Relaxed structures from a DFT study of OSiO adsorbed on Al/Sc-terminated Al3Sc(111)

They can include metastable forms and reference structures, such as a clean host or a free molecule. Learned potentials proposed many of the starting structures, and made any amorphous part.

A slab (Al48O2Sc16Si), relaxed in rev-vdW-DF2 with the first 32 atoms held:
67
Lattice="11.5808 0 0 -5.7904 10.0292 0 0 0 22.5" pbc="T T F"
Sc 0 0 6
Al 2.895 0 6
Sc 5.79 0 6
Al 8.686 0 6
Al -1.448 2.507 6
Al 1.448 2.507 6
Al 4.343 2.507 6
Al 7.238 2.507 6
Sc -2.895 5.015 6
Al 0 5.015 6
Sc 2.895 5.015 6
Al 5.79 5.015 6
Al -4.343 7.522 6
Al -1.448 7.522 6
Al 1.448 7.522 6
Al 4.343 7.522 6
Al 1.448 0.836 8.364
Al 4.343 0.836 8.364
Al 7.238 0.836 8.364
Al 10.133 0.836 8.364
Sc 0 3.343 8.364
Al 2.895 3.343 8.364
Sc 5.79 3.343 8.364
Al 8.686 3.343 8.364
Al -1.448 5.85 8.364
Al 1.448 5.85 8.364
Al 4.343 5.85 8.364
Al 7.238 5.85 8.364
Sc -2.895 8.358 8.364
Al 0 8.358 8.364
Sc 2.895 8.358 8.364
Al 5.79 8.358 8.364
Sc 2.897 1.664 10.717
Sc 8.678 1.665 10.721
Sc 0 6.696 10.678
Sc 5.792 6.68 10.69
Al -1.457 9.21 10.725
Al 1.447 9.213 10.723
Al -0.002 1.709 10.783
Al 5.789 1.705 10.803
Al -1.456 4.176 10.78
Al 1.452 4.172 10.784
Al 4.358 4.163 10.803
Al 7.215 4.164 10.807
Al -2.904 6.692 10.782
Al 2.903 6.688 10.779
Al -4.31 9.172 10.765
Al 4.304 9.165 10.774
Sc 5.791 10.017 13.042
Al -0.001 4.907 13.117
Al -1.496 7.583 13.074
Al 1.495 7.578 13.074
Sc -0.001 9.962 13.098
Al 1.444 2.469 13.227
Al 10.145 2.482 13.225
Sc -2.87 5.032 13.186
Sc 2.869 5.028 13.186
Al 4.378 7.533 13.198
Al 7.209 7.547 13.185
Al 4.359 2.5 13.281
Al 7.221 2.493 13.29
Al 5.783 4.985 13.269
Al -2.909 9.99 13.263
Al 2.897 9.983 13.274
O -1.246 5.971 14.272
O 1.242 5.966 14.28
Si -0.001 6.846 15.251

A slab (Al48O2Sc16Si), relaxed in rev-vdW-DF2 with the first 32 atoms held:
67
Lattice="11.5808 0 0 -5.7904 10.0292 0 0 0 22.5" pbc="T T F"
Sc 0 0 6
Al 2.895 0 6
Sc 5.79 0 6
Al 8.686 0 6
Al -1.448 2.507 6
Al 1.448 2.507 6
Al 4.343 2.507 6
Al 7.238 2.507 6
Sc -2.895 5.015 6
Al 0 5.015 6
Sc 2.895 5.015 6
Al 5.79 5.015 6
Al -4.343 7.522 6
Al -1.448 7.522 6
Al 1.448 7.522 6
Al 4.343 7.522 6
Al 1.448 0.836 8.364
Al 4.343 0.836 8.364
Al 7.238 0.836 8.364
Al 10.133 0.836 8.364
Sc 0 3.343 8.364
Al 2.895 3.343 8.364
Sc 5.79 3.343 8.364
Al 8.686 3.343 8.364
Al -1.448 5.85 8.364
Al 1.448 5.85 8.364
Al 4.343 5.85 8.364
Al 7.238 5.85 8.364
Sc -2.895 8.358 8.364
Al 0 8.358 8.364
Sc 2.895 8.358 8.364
Al 5.79 8.358 8.364
Sc 8.688 1.677 10.712
Al 1.421 4.198 10.733
Al -2.923 6.687 10.739
Sc -0.01 6.722 10.748
Sc 5.767 6.66 10.698
Al -1.453 9.191 10.707
Al -0.012 1.668 10.779
Sc 2.887 1.672 10.752
Al 5.802 1.689 10.762
Al 7.2 4.139 10.751
Al -1.403 4.164 10.779
Al 4.369 4.155 10.765
Al 2.888 6.733 10.764
Al -4.298 9.145 10.845
Al 1.494 9.198 10.765
Al 4.341 9.19 10.807
Sc 8.672 4.947 13.042
Sc 2.89 5.041 13.044
Al 2.941 0.29 13.145
Al 1.342 2.713 13.092
Al -1.52 7.403 13.145
Sc -0.04 9.979 13.108
Al 4.409 2.577 13.211
Al 5.785 4.925 13.242
Al 7.114 7.298 13.18
Al 1.525 7.536 13.18
Al 4.302 7.54 13.229
Sc -5.687 9.999 13.24
Al 7.229 2.467 13.267
Al 10.128 2.487 13.252
Al -0.032 5.04 13.32
Al 2.9 10.007 13.274
O -1.824 8.998 14.124
O 1.764 0.13 14.572
Si -3.368 8.68 15.214

A slab (Al48O2Sc16Si), relaxed in rev-vdW-DF2 with the first 32 atoms held:
67
Lattice="11.5808 0 0 -5.7904 10.0292 0 0 0 22.5" pbc="T T F"
Sc 0 0 6
Al 2.895 0 6
Sc 5.79 0 6
Al 8.686 0 6
Al -1.448 2.507 6
Al 1.448 2.507 6
Al 4.343 2.507 6
Al 7.238 2.507 6
Sc -2.895 5.015 6
Al 0 5.015 6
Sc 2.895 5.015 6
Al 5.79 5.015 6
Al -4.343 7.522 6
Al -1.448 7.522 6
Al 1.448 7.522 6
Al 4.343 7.522 6
Al 1.448 0.836 8.364
Al 4.343 0.836 8.364
Al 7.238 0.836 8.364
Al 10.133 0.836 8.364
Sc 0 3.343 8.364
Al 2.895 3.343 8.364
Sc 5.79 3.343 8.364
Al 8.686 3.343 8.364
Al -1.448 5.85 8.364
Al 1.448 5.85 8.364
Al 4.343 5.85 8.364
Al 7.238 5.85 8.364
Sc -2.895 8.358 8.364
Al 0 8.358 8.364
Sc 2.895 8.358 8.364
Al 5.79 8.358 8.364
Al -0.019 1.671 10.726
Sc 2.888 1.667 10.677
Sc 8.693 1.674 10.716
Sc 0.006 6.688 10.691
Sc 5.792 6.696 10.721
Al -4.36 9.184 10.723
Al 5.799 1.672 10.785
Al -1.413 4.161 10.765
Al 1.438 4.183 10.782
Al 4.341 4.188 10.781
Al 7.204 4.162 10.783
Al -2.89 6.735 10.774
Al 2.896 6.714 10.807
Al -1.446 9.186 10.779
Al 1.469 9.188 10.803
Al 4.313 9.178 10.803
Sc -2.885 5.02 13.042
Sc 0.057 0.034 13.099
Al 1.369 2.519 13.074
Al 4.434 2.561 13.121
Al -2.92 9.959 13.074
Sc 5.765 0.016 13.186
Al 7.27 2.53 13.226
Al -0.037 5.027 13.185
Sc 2.892 4.984 13.186
Al 5.817 5.017 13.224
Al -1.441 7.486 13.198
Al -1.421 2.538 13.265
Al -4.303 7.543 13.276
Al 1.469 7.543 13.271
Al 4.346 7.543 13.29
Al 2.909 10.019 13.281
O 4.141 0.958 14.279
O 2.891 3.108 14.272
Si 2.755 1.592 15.249

A slab (Al48O2Sc16Si), relaxed in rev-vdW-DF2 with the first 32 atoms held:
67
Lattice="11.5808 0 0 -5.7904 10.0292 0 0 0 22.5" pbc="T T F"
Sc 0 0 6
Al 2.895 0 6
Sc 5.79 0 6
Al 8.686 0 6
Al -1.448 2.507 6
Al 1.448 2.507 6
Al 4.343 2.507 6
Al 7.238 2.507 6
Sc -2.895 5.015 6
Al 0 5.015 6
Sc 2.895 5.015 6
Al 5.79 5.015 6
Al -4.343 7.522 6
Al -1.448 7.522 6
Al 1.448 7.522 6
Al 4.343 7.522 6
Al 1.448 0.836 8.364
Al 4.343 0.836 8.364
Al 7.238 0.836 8.364
Al 10.133 0.836 8.364
Sc 0 3.343 8.364
Al 2.895 3.343 8.364
Sc 5.79 3.343 8.364
Al 8.686 3.343 8.364
Al -1.448 5.85 8.364
Al 1.448 5.85 8.364
Al 4.343 5.85 8.364
Al 7.238 5.85 8.364
Sc -2.895 8.358 8.364
Al 0 8.358 8.364
Sc 2.895 8.358 8.364
Al 5.79 8.358 8.364
Sc 8.676 1.664 10.712
Al 1.437 4.162 10.729
Al 4.338 4.157 10.736
Sc 0.031 6.688 10.702
Al -4.339 9.198 10.737
Al -1.451 9.217 10.71
Al -0.022 1.725 10.771
Sc 2.873 1.659 10.763
Al 5.781 1.728 10.776
Al -1.435 4.187 10.818
Al 7.23 4.164 10.757
Al -2.889 6.743 10.835
Al 2.904 6.718 10.765
Sc 5.804 6.676 10.769
Al 1.477 9.189 10.753
Al 4.31 9.166 10.765
Sc 5.787 0.022 13.039
Sc 11.555 0.015 13.033
Sc 2.849 4.996 13.041
Al 5.654 4.861 13.105
Al -1.279 7.609 13.053
Al 7.194 2.504 13.248
Al 10.115 2.501 13.218
Sc 8.603 5.047 13.158
Al 1.509 7.566 13.192
Al -2.931 9.94 13.245
Al 1.38 2.535 13.291
Al 4.296 2.48 13.3
Al 0.001 4.984 13.256
Al 4.305 7.533 13.274
Al 7.114 7.608 13.317
Al 2.877 10.019 13.26
O -1.335 5.994 14.269
O -3.73 6.521 14.629
Si -2.309 6.827 15.509

A slab (Al48O2Sc16Si), relaxed in rev-vdW-DF2 with the first 32 atoms held:
67
Lattice="11.5808 0 0 -5.7904 10.0292 0 0 0 22.5" pbc="T T F"
Sc 0 0 6
Al 2.895 0 6
Sc 5.79 0 6
Al 8.686 0 6
Al -1.448 2.507 6
Al 1.448 2.507 6
Al 4.343 2.507 6
Al 7.238 2.507 6
Sc -2.895 5.015 6
Al 0 5.015 6
Sc 2.895 5.015 6
Al 5.79 5.015 6
Al -4.343 7.522 6
Al -1.448 7.522 6
Al 1.448 7.522 6
Al 4.343 7.522 6
Al 1.448 0.836 8.364
Al 4.343 0.836 8.364
Al 7.238 0.836 8.364
Al 10.133 0.836 8.364
Sc 0 3.343 8.364
Al 2.895 3.343 8.364
Sc 5.79 3.343 8.364
Al 8.686 3.343 8.364
Al -1.448 5.85 8.364
Al 1.448 5.85 8.364
Al 4.343 5.85 8.364
Al 7.238 5.85 8.364
Sc -2.895 8.358 8.364
Al 0 8.358 8.364
Sc 2.895 8.358 8.364
Al 5.79 8.358 8.364
Al 0.006 1.692 10.713
Sc 2.894 1.662 10.723
Al -1.434 4.184 10.711
Al 1.424 4.17 10.734
Al -2.915 6.727 10.75
Sc -0.015 6.695 10.724
Sc 5.78 6.683 10.738
Al -4.326 9.162 10.744
Al 5.796 1.718 10.773
Sc 8.711 1.694 10.795
Al 4.355 4.17 10.787
Al 7.2 4.177 10.769
Al 2.889 6.706 10.789
Al -1.469 9.184 10.758
Al 1.486 9.182 10.77
Al 4.321 9.168 10.772
Sc 0.037 0.039 13.096
Sc 5.814 0.017 13.051
Al 1.637 2.483 13.086
Sc -2.847 5.027 13.09
Sc 2.86 4.992 13.132
Al 0.072 5.187 13.084
Al 10.048 2.461 13.156
Al 7.173 2.55 13.248
Al -1.472 7.611 13.183
Al -2.836 9.962 13.168
Al 2.902 9.954 13.246
Al 4.407 2.529 13.299
Al 5.794 5.02 13.302
Al -4.322 7.535 13.287
Al 4.355 7.525 13.306
Al 1.492 7.569 13.313
O 0.081 1.964 14.164
O -1.157 4.106 14.164
Si 0.299 3.518 15.145
